Relaxed structures: amorphous Si83Zr17 oxynitride with 32% N

A learned potential made each cell by melting and quenching, and DFT then relaxed it at 0 K.

A cell of the glass, with its volume free (N20O42Si30Zr6), relaxed in r2SCAN+rVV10:
98
Lattice="11.2803 0 0 0 11.2803 0 0 0 11.2803" pbc="T T T"
O 4.224 1.543 0.129
N 9.069 10.813 0.12
N 9.735 4.749 0.26
O 2.863 5.855 0.276
O 5.234 8.709 0.597
Si 1.973 4.701 0.991
O 6.399 11.152 1.06
Si 8.006 10.74 1.416
Si 4.123 2.406 1.475
O 5.552 3.191 1.668
N 2.771 3.431 1.739
Si 9.722 3.983 1.661
Si 5.888 9.697 1.666
N 10.76 2.41 2.028
O 0.964 5.52 2.01
O 8.311 3.029 2.127
O 7.435 9.292 2.076
N 8.545 0.403 2.713
N 3.842 1.299 2.759
Si 6.718 3.305 2.781
O 4.776 9.865 2.834
Si 9.424 1.824 2.91
O 9.886 4.904 2.993
Zr 1.479 2.631 3.236
O 6.864 4.75 3.415
Si 0.08 5.484 3.402
Si 3.792 10.967 3.424
O 2.269 10.538 3.841
N 6.384 1.975 3.884
Si 7.666 0.841 4.156
Si 4.697 1.784 4.227
O 11.067 6.865 4.218
N 0.839 4.22 4.279
N 9.031 1.876 4.572
O 4.037 3.224 4.602
O 1.554 1.552 4.921
O 5.456 6.87 4.926
O 7.133 10.849 4.931
N 4.139 0.383 5.037
Zr 7.069 5.633 5.184
Si 2.384 0.187 5.261
O 8.78 6.791 5.595
Si 10.366 6.931 5.743
O 8.405 4.242 5.895
Si 8.94 2.786 6.028
Si 4.297 3.884 6.111
Si 4.675 7.641 6.104
O 5.771 4.447 6.181
Zr 1.079 4.279 6.319
N 5.288 9.196 6.261
Si 6.651 10.097 6.287
O 2.984 4.775 6.423
N 3.01 7.987 6.447
O 10.583 8.432 6.609
O 2.118 10.749 6.637
N 0.256 6.06 6.671
N 10.509 2.654 6.829
O 8.035 9.426 6.833
O 4.16 2.556 7.044
O 10.221 10.966 7.035
N 8.236 1.647 7.156
O 6.059 0.01 7.307
O 5.022 6.684 7.442
Si 9.558 9.506 7.352
Zr 1.46 7.762 7.487
Si 9.82 1.126 7.618
Zr 3.9 10.185 7.618
Si 6.998 1.073 8.159
O 1.209 3.196 8.388
Si 10.828 3.057 8.474
Si 4.412 2.178 8.594
O 6.041 2.199 8.815
Si 4.463 7.196 8.85
O 1.81 9.326 8.847
N 3.824 0.631 8.916
O 10.364 4.483 9.01
O 9.51 9.395 8.977
O 2.822 6.74 9.068
N 4.605 8.887 9.129
O 7.787 0.106 9.177
N 10.336 1.585 9.196
O 3.535 3.282 9.492
Si 1.956 3.031 9.884
Si 8.409 10.114 9.995
O 0.446 6.449 10.134
O 5.49 6.812 10.075
O 7.236 9.01 10.222
Si 5.719 8.446 10.358
Si 3.193 0.684 10.483
Si 10.937 5.006 10.467
Si 2.01 6.774 10.54
Si 1.778 9.598 10.459
N 1.673 1.496 10.568
N 1.096 4.097 10.896
O 0.405 10.346 10.869
Zr 10.968 0.835 11.039
O 2.989 10.483 11.081
O 1.952 8.205 11.233

A cell of the glass, with its volume free (N20O42Si30Zr6), relaxed in r2SCAN+rVV10:
98
Lattice="10.8107 0 0 0 10.8107 0 0 0 10.8107" pbc="T T T"
N 2.38 1.655 0.13
N 3.361 8.245 0.107
N 8.08 3.366 0.25
Si 9.476 10.153 0.242
O 0.191 10.687 0.212
O 0.148 7.496 0.304
O 8.506 0.655 0.391
N 4.813 2.639 0.436
Si 9.725 3.636 0.505
O 4.529 10.493 0.548
Zr 3.113 3.612 0.924
O 6.271 5.96 1.141
O 2.009 6.136 1.343
Si 3.971 9.195 1.423
O 9.399 9.227 1.55
Si 0.693 7.005 1.752
O 10.202 3.59 2.072
O 5.121 8.293 2.15
Si 6.211 7.06 2.303
O 10.377 6.142 2.506
O 3.128 10.088 2.54
O 3.534 4.376 2.722
O 7.662 7.701 2.721
O 1.065 8.209 2.756
Si 8.592 9.005 2.917
O 7.576 10.28 2.986
Si 9.791 4.754 3.108
O 3.62 1.951 3.307
O 8.197 4.93 3.264
Si 2.846 0.533 3.528
O 1.304 0.984 3.712
O 5.75 6.252 3.671
O 8.983 1.583 3.882
Si 3.767 3.456 3.999
Si 7.753 0.607 4.092
Si 0.502 8.361 4.273
N 9.733 9.09 4.261
O 6.274 1.22 4.353
N 10.453 4.266 4.605
Zr 10.755 2.059 4.728
O 5.232 3.547 4.703
O 0.546 6.886 4.948
O 3.518 0.025 4.974
O 5.855 8.532 5.005
Si 5.383 6.987 5.069
O 1.532 9.255 5.142
O 2.712 3.87 5.164
Zr 7.65 4.98 5.179
Si 6.063 2.413 5.543
O 3.792 6.925 5.48
O 7.862 10.53 5.526
Si 10.665 5.591 5.618
Si 9.405 9.927 5.796
O 7.476 3.131 5.853
Zr 5.585 10.265 5.953
Si 2.604 10.01 6.091
N 10.304 0.503 6.162
N 9.153 6.037 6.23
N 6.248 6.075 6.19
N 1.025 2.555 6.614
N 5.361 1.506 6.712
Si 2.1 3.825 6.676
O 0.996 5.216 6.88
Si 3.493 7.606 6.936
O 9.421 8.76 6.907
N 3.87 9.247 6.931
O 1.934 0.076 7.21
O 1.89 7.583 7.242
Si 0.649 1.057 7.285
Si 9.044 7.249 7.418
O 3.247 4.209 7.771
Si 6.135 6.313 7.867
O 6.162 10.171 7.887
Si 1.112 6.485 8.148
N 4.473 6.959 8.188
N 7.516 7.345 8.211
Si 5.746 1.008 8.274
N 10.309 6.833 8.573
O 0.37 1.056 8.849
N 5.767 4.938 8.806
Si 3.934 5.326 8.864
N 4.343 0.602 9.132
N 6.91 1.812 9.108
N 2.163 6.044 9.334
Zr 4.596 9.323 9.329
Si 7.7 8.152 9.732
O 8.849 9.337 9.779
Si 9.948 6.569 10.238
O 6.262 8.643 10.22
Si 0.825 1.252 10.395
Si 7.811 1.856 10.407
N 3.949 5.196 10.643
O 8.42 6.959 10.608
Si 4.02 1.189 10.676
O 10.704 2.533 10.717
Zr 6.092 4.349 10.735
O 10.198 5.037 10.659
Si 2.866 6.597 10.802

A cell of the glass, with its volume free (N20O44Si31Zr6), relaxed in r2SCAN+rVV10:
101
Lattice="11.1866 0 0 0 11.1866 0 0 0 11.1866" pbc="T T T"
O 0.067 2.27 0.013
O 0.285 10.929 0.091
Si 4.331 4.367 0.212
N 0.739 6.611 0.16
Si 8.827 5.019 0.348
Si 2.542 6.82 0.466
O 3.067 5.255 0.621
Si 10.625 0.938 0.837
Zr 7.841 9.943 0.85
N 8.961 0.65 0.851
Si 8.09 2.073 0.967
N 9.591 8.88 0.955
N 8.615 3.549 1.064
O 6.558 1.564 1.209
Si 5.198 2.44 1.347
Si 0.625 2.907 1.416
O 5.357 4.066 1.504
N 9.419 6.213 1.495
O 2.216 2.881 1.633
Si 11.111 5.959 1.563
O 0.177 4.387 1.755
N 2.784 7.801 1.755
Si 8.944 7.751 2.158
N 7.381 8.41 2.186
N 0.012 1.558 2.329
O 4.364 1.813 2.638
Si 2.997 2.703 3.022
O 0.599 6.576 2.969
Si 2.193 7.581 3.235
N 5.527 10.319 3.222
Si 6.319 8.86 3.466
O 3.422 4.106 3.633
O 5.414 7.493 3.707
N 9.535 7.743 3.827
Si 0.507 1.348 3.93
O 2.096 1.784 3.996
N 1.119 8.614 4.144
Si 11.109 7.413 4.319
Zr 4.786 0.427 4.486
N 2.912 6.692 4.514
O 0.513 11.065 4.54
O 10.791 2.298 4.881
Si 4.58 6.847 4.92
N 7.351 9.098 4.913
O 6.992 3.538 5.145
N 7.034 0.724 5.152
Si 3.937 4.007 5.213
Si 8.461 7.866 5.187
Si 1.467 9.917 5.186
O 7.631 6.485 5.314
N 3.117 10.244 5.316
O 4.438 2.482 5.353
O 4.969 5.318 5.426
N 0.3 6.485 5.737
Si 1.991 6.031 5.84
Si 7.223 2.16 5.938
Si 7.026 10.413 5.923
N 2.497 4.396 6.117
O 4.695 7.938 6.136
O 5.395 10.448 6.302
Si 10.271 2.114 6.41
Zr 7.687 4.917 6.436
Si 4.11 9.434 6.431
O 8.75 2.641 6.549
O 9.466 7.969 6.5
O 0.79 9.689 6.748
O 10.243 0.532 6.774
Si 10.394 6.731 7.121
O 9.496 5.394 7.211
O 2.458 6.743 7.216
O 6.419 2.205 7.38
O 0.087 2.854 7.407
O 7.715 10.138 7.361
Si 11.076 10.702 7.7
Zr 1.846 3.532 7.874
O 3.56 9.416 7.955
O 6.707 5.208 8.119
Zr 2.367 8.029 8.635
O 0.945 0.368 8.655
O 3.18 2.333 8.666
N 11.051 7.11 8.747
N 9.983 10.004 8.82
Si 8.325 10.445 8.814
Si 6.641 1.77 8.903
O 7.955 0.833 9.123
O 1.293 4.817 9.261
O 5.33 0.948 9.44
Si 6.576 4.754 9.64
O 6.882 3.128 9.776
Si 3.883 1.566 9.892
Si 0.159 5.791 9.866
O 1.341 9.34 9.909
O 5.051 5.031 10.12
O 7.717 9.589 10.074
Si 1.442 10.972 10.085
O 3.156 7.286 10.222
Zr 10.586 8.715 10.334
O 10.037 4.994 10.387
O 2.88 0.377 10.451
O 7.543 5.544 10.676
N 4.219 2.635 11.153

A cell of the glass, with its volume free (N20O42Si30Zr6), relaxed in r2SCAN+rVV10:
98
Lattice="10.7231 0 0 0 10.7231 0 0 0 10.7231" pbc="T T T"
O 10.048 3.247 0.056
O 8.444 1.42 0.272
O 4.018 3.037 0.256
N 10.087 7.307 0.261
Si 6.168 7.451 0.288
Zr 10.619 5.284 0.614
N 3.806 5.613 0.612
O 2.961 0.774 0.831
N 4.944 8.566 0.823
O 0.253 0.912 0.894
O 7.195 10.082 0.947
Si 9.756 1.907 1.046
Si 5.564 10.174 0.968
Si 3.4 4.126 1.282
O 1.641 8.945 1.397
O 1.28 6.511 1.527
Si 0.381 7.902 1.46
O 1.722 3.969 1.574
O 6.795 6.774 1.642
Zr 3.326 7.361 1.735
O 9.02 4.946 1.857
Zr 1.683 0.266 2.144
O 5.201 0.095 2.432
O 9.44 2.064 2.649
O 10.209 8.206 2.79
O 6.643 3.764 2.914
N 3.705 3.81 2.963
Si 8.09 4.612 3.137
Si 6.508 7.077 3.223
Si 1.924 3.603 3.285
N 1.283 2.059 3.511
N 4.835 7.07 3.462
O 10.642 10.626 3.51
O 2.384 7.06 3.631
Si 5.217 3.501 3.727
O 7.065 8.521 3.666
O 2.593 10.107 3.729
Si 10.437 1.542 3.894
Si 5.624 0.454 3.957
N 7.401 5.892 4.106
Si 10.396 9.124 4.12
O 5.271 1.99 4.222
O 9.158 4.014 4.242
O 1.269 4.749 4.212
O 7.207 0.247 4.319
Si 3.669 7.103 4.612
Si 7.59 9.481 4.834
O 5.319 4.507 5.132
O 0.715 8.419 5.079
O 9.128 9.263 5.065
N 4.857 10.17 5.116
Si 3.19 9.946 5.168
Zr 1.017 6.454 5.349
O 9.857 1.383 5.433
Si 6.771 5.26 5.573
O 3.198 8.32 5.667
Si 9.381 4.405 5.808
O 3.282 5.932 5.777
N 9.916 5.949 6.194
O 6.995 9.199 6.346
N 3.606 2.996 6.41
O 10.632 3.522 6.382
N 7.741 4.127 6.428
Si 3.921 4.6 6.497
O 2.589 10.665 6.489
O 6.23 6.368 6.575
Si 5.459 9.732 6.676
Si 10.249 2.036 6.91
O 1.103 6.994 7.441
O 5.401 0.374 7.491
O 0.743 1.307 7.667
N 4.888 8.554 7.736
Si 10.272 6.387 7.862
Si 2.193 0.638 7.954
Si 4.231 2.908 7.983
Si 7.478 3.301 7.957
Zr 2.811 8.327 7.967
N 9.052 2.442 8.106
Zr 6.73 7.506 8.123
N 4.1 4.695 8.263
N 9.059 7.491 8.341
N 5.978 2.565 8.381
N 3.25 1.726 8.819
O 2.123 9.982 8.83
Si 6.032 0.898 8.878
O 7.429 0.09 9.03
N 10.466 5.11 9.107
Si 9.478 3.727 9.246
O 7.908 4.253 9.252
O 3.075 7.033 9.366
Si 4.187 5.834 9.611
N 5.745 6.498 9.659
Si 9.115 8.119 9.899
O 7.451 8.121 10.17
O 9.424 9.711 10.195
N 5.229 0.583 10.373
Si 3.805 1.511 10.438
Si 8.146 10.651 10.485

A cell of the glass, with its volume free (N20O42Si29Zr7), relaxed in r2SCAN+rVV10:
98
Lattice="10.8767 0 0 0 10.8767 0 0 0 10.8767" pbc="T T T"
N 4.886 5.579 0.055
N 2.048 3.981 0.401
Si 3.491 9.59 0.494
Si 1.338 2.474 0.603
Si 6.824 1.692 0.715
O 8.399 2.045 0.707
O 6.656 7.422 0.84
O 0.351 10.287 0.821
O 4.734 10.583 0.941
O 2.44 1.41 1.22
N 5.797 3.015 1.186
O 9.094 8.9 1.202
Si 5.498 6.462 1.446
N 0.19 2.861 1.839
Si 10.171 9.837 1.934
N 2.712 9.568 2.004
O 6.705 0.808 2.105
Si 5.304 0.067 2.421
Si 2.627 0.36 2.41
Zr 9.351 2.143 2.434
O 6.113 5.342 2.453
O 1.517 6.339 2.453
Si 6.278 3.762 2.62
O 9.529 0.22 2.676
O 4.677 7.345 2.65
Zr 1.193 4.444 2.81
O 4.052 0.951 3.124
O 7.96 3.69 3.144
O 10.867 8.93 3.113
Zr 1.876 8.063 3.244
O 1.448 0.457 3.454
N 5.633 9.767 3.534
O 2.813 3.751 3.659
Si 4.865 8.303 4.028
N 5.857 3.13 4.166
N 10.705 4.641 4.613
O 8.273 9.597 4.591
O 10.837 1.994 4.671
Zr 3.91 2.666 4.777
Si 7.349 3.698 4.78
N 3.337 8.31 4.751
O 9.354 7.044 4.905
Si 6.72 9.74 4.864
Si 1.1 0.823 4.979
Zr 10.045 8.929 5.09
O 7.114 5.248 5.272
O 6.029 8.243 5.262
N 0.914 7.507 5.419
Si 10.214 3.237 5.499
Si 10.588 6.162 5.469
O 0.336 10.462 5.608
N 2.549 1.336 5.701
N 8.446 2.685 5.656
O 6.689 0.27 5.787
O 2.786 6.018 6.067
Si 2.534 7.668 6.127
Si 7.723 1.281 6.616
N 4.108 3.599 6.69
Si 6.696 5.871 6.721
O 0.044 3.316 6.952
Si 3.798 5.223 6.977
N 10.072 5.847 7.149
O 5.122 6.201 7.101
O 8.951 0.355 7.206
Si 2.775 1.034 7.339
O 7.578 7.102 7.26
O 9.613 8.662 7.341
O 6.951 4.612 7.65
O 1.854 10.624 7.665
Si 9.118 7.11 7.805
N 3.09 8.214 7.754
N 6.843 1.966 7.927
Si 10.351 4.386 8.042
N 4.25 0.348 8.139
O 2.343 2.308 8.253
Si 3.571 3.34 8.35
Si 9.291 10.047 8.269
Si 3.03 9.799 8.441
Si 7.493 3.46 8.591
O 9.09 3.58 8.648
N 3.108 4.968 8.632
Si 5.486 1.373 8.915
O 8.026 9.657 9.207
O 10.593 10.277 9.174
O 0.44 4.706 9.257
O 9.068 7.025 9.425
N 4.705 2.859 9.483
Zr 3.778 6.909 9.49
Si 1.825 5.01 10.004
O 6.989 3.904 10.056
N 2.433 10.02 10.073
Si 0.848 10.778 10.233
O 6.318 0.918 10.262
O 0.745 1.533 10.265
O 2.041 6.598 10.316
Si 5.441 3.971 10.646
Zr 8.05 8.234 10.628
O 4.297 8.336 10.733

A cell of the glass, with its volume free (N20O42Si30Zr6), relaxed in r2SCAN+rVV10:
98
Lattice="10.9021 0 0 0 10.9021 0 0 0 10.9021" pbc="T T T"
O 5.182 1.876 0.018
Si 9.763 0.337 0.182
N 4.469 9.793 0.186
N 5.542 7.131 0.314
O 8.29 7.885 0.545
Si 7.611 9.372 0.725
O 0.168 1.076 0.825
Si 2.875 9.667 0.762
O 2.682 2.12 0.903
Si 2.759 6.653 1.151
Si 5.15 8.493 1.171
Si 4.276 2.181 1.299
Si 8.68 4.27 1.363
N 8.714 10.537 1.374
O 1.231 6.59 1.632
O 3.355 8.234 1.617
Si 1.493 1.308 1.735
O 7.71 5.596 1.719
O 4.711 3.576 1.954
N 6.516 9.012 2.012
N 10.209 4.653 2.067
N 2.314 10.673 2.058
O 8.421 2.893 2.193
O 3.671 5.873 2.21
O 4.582 1.085 2.472
Si 10.895 6.111 2.592
O 9.845 7.343 2.624
Zr 7.923 7.388 2.739
Si 4.3 4.673 3.049
Si 8.54 10.864 3.047
Si 3.497 0.17 3.226
N 1.13 2.119 3.158
Zr 10.08 2.955 3.365
O 7.131 0.7 3.592
N 9.745 0.853 3.748
O 5.597 5.091 3.916
O 8.518 9.384 3.907
O 4.246 9.852 3.938
O 3.143 4.197 4.094
O 5.548 7.586 4.111
O 0.43 5.976 4.162
O 2.959 1.081 4.524
O 7.754 6.373 4.563
Si 6.307 0.524 4.937
Si 1.502 2.116 4.856
Si 6.156 6.246 4.912
Si 5.097 8.91 4.935
O 0.58 3.564 4.986
Si 9.857 0.971 5.425
Si 8.153 9.488 5.537
N 6.446 9.817 5.501
O 9.251 2.541 5.606
Si 0.477 5.147 5.557
N 5.38 1.595 5.68
Si 3.062 4.414 5.719
N 0.598 0.961 5.918
Si 3.8 1.405 6.032
O 8.772 10.89 6.133
O 4.547 4.587 6.212
O 4.139 8.456 6.158
N 2.667 2.757 6.263
N 1.93 5.497 6.347
O 8.75 8.29 6.345
N 10.013 5.097 6.542
N 6.086 6.639 6.592
Si 9.057 3.684 6.824
N 7.525 4.35 6.841
O 3.067 0.21 6.871
Zr 8.327 6.412 6.914
Si 1.48 0.405 7.315
Si 4.843 7.559 7.326
Zr 5.751 4.332 7.717
O 3.782 6.477 8.019
O 0.902 9.985 8.008
Si 2.577 2.839 8.171
O 9.316 2.922 8.246
N 4.251 2.753 8.43
O 1.62 1.557 8.478
Zr 1.838 6.1 8.528
O 5.285 0.261 8.815
O 1.851 4.132 8.792
O 8.261 6.693 8.826
N 5.089 8.31 8.827
O 6.79 2.565 8.991
O 0.574 7.647 9.036
Si 5.33 1.812 9.31
O 5.679 5.538 9.383
Si 0.584 9.223 9.421
Si 8.377 2.81 9.588
Si 5.43 9.776 9.646
Si 4.598 6.806 9.803
O 10.213 10.002 10.099
O 6.973 9.837 10.214
O 8.899 1.441 10.286
N 3.001 6.483 10.386
Zr 7.407 6.204 10.515
O 1.778 9.478 10.526
N 8.336 4.172 10.597
